Relaxed point defects in CdZn3Te4 (I-42m)

Each is one defect in a periodic cell, named by the atoms that it adds and removes. Nearby atoms may have rearranged, and its site needn't be the most stable one. Unless it was free, the lattice is the bulk crystal's, which may come from another functional.

One Te vacancy (Cd8Te31Zn24), relaxed in r2SCAN+rVV10:
63
Lattice="-12.3938 0 0 0 -12.3938 0 18.5907 18.5907 12.3387" pbc="T T T"
Cd -6.283 -6.283 0.028
Zn -2.998 -2.998 0.017
Zn -9.726 -9.726 0.128
Cd -11.602 -11.602 0.331
Te -1.409 -1.409 1.427
Te -8.009 -8.009 1.505
Te -1.665 -7.775 1.511
Te -4.563 -4.563 1.532
Te -7.775 -1.665 1.511
Te 1.617 -4.57 1.58
Te -4.57 1.617 1.58
Zn 3.119 -6.232 2.988
Zn -0.081 -3.065 2.962
Zn -3.065 -0.081 2.962
Zn -6.232 3.119 2.988
Zn -3.126 -6.164 3.052
Zn -6.164 -3.126 3.052
Zn 3.387 -0.338 3.328
Zn -0.338 3.387 3.328
Te -1.471 -4.707 4.524
Te 4.711 -4.745 4.506
Te -4.707 -1.471 4.524
Te 1.431 -1.494 4.538
Te -1.494 1.431 4.538
Te -4.745 4.711 4.506
Te 4.726 1.495 4.558
Te 1.495 4.726 4.558
Cd 9.257 3.084 6.146
Zn 6.204 6.204 6.135
Cd 3.084 9.257 6.146
Cd -3.121 -3.121 6.151
Zn 0.017 0.017 6.187
Zn 6.222 -0.002 6.171
Cd 3.081 3.081 6.206
Zn -0.002 6.222 6.171
Te 4.729 4.729 7.747
Te 10.908 4.705 7.736
Te 4.705 10.908 7.736
Te 10.911 10.911 7.742
Te 1.468 1.468 7.798
Te 7.663 1.486 7.801
Te 1.486 7.663 7.801
Te 7.66 7.66 7.759
Zn 12.376 3.107 9.263
Zn 6.213 3.167 9.298
Zn 9.281 6.144 9.255
Zn 3.167 6.213 9.298
Zn 6.144 9.281 9.255
Zn 12.358 9.288 9.262
Zn 3.107 12.376 9.263
Zn 9.288 12.358 9.262
Te 14.034 4.575 10.719
Te 10.696 7.829 10.725
Te 7.829 10.696 10.725
Te 14.003 10.755 10.734
Te 4.575 14.034 10.719
Te 10.755 14.003 10.734
Te 7.738 4.702 10.824
Te 4.702 7.738 10.824
Cd 12.401 6.252 12.255
Zn 15.505 9.22 12.258
Cd 6.252 12.401 12.255
Zn 9.22 15.505 12.258
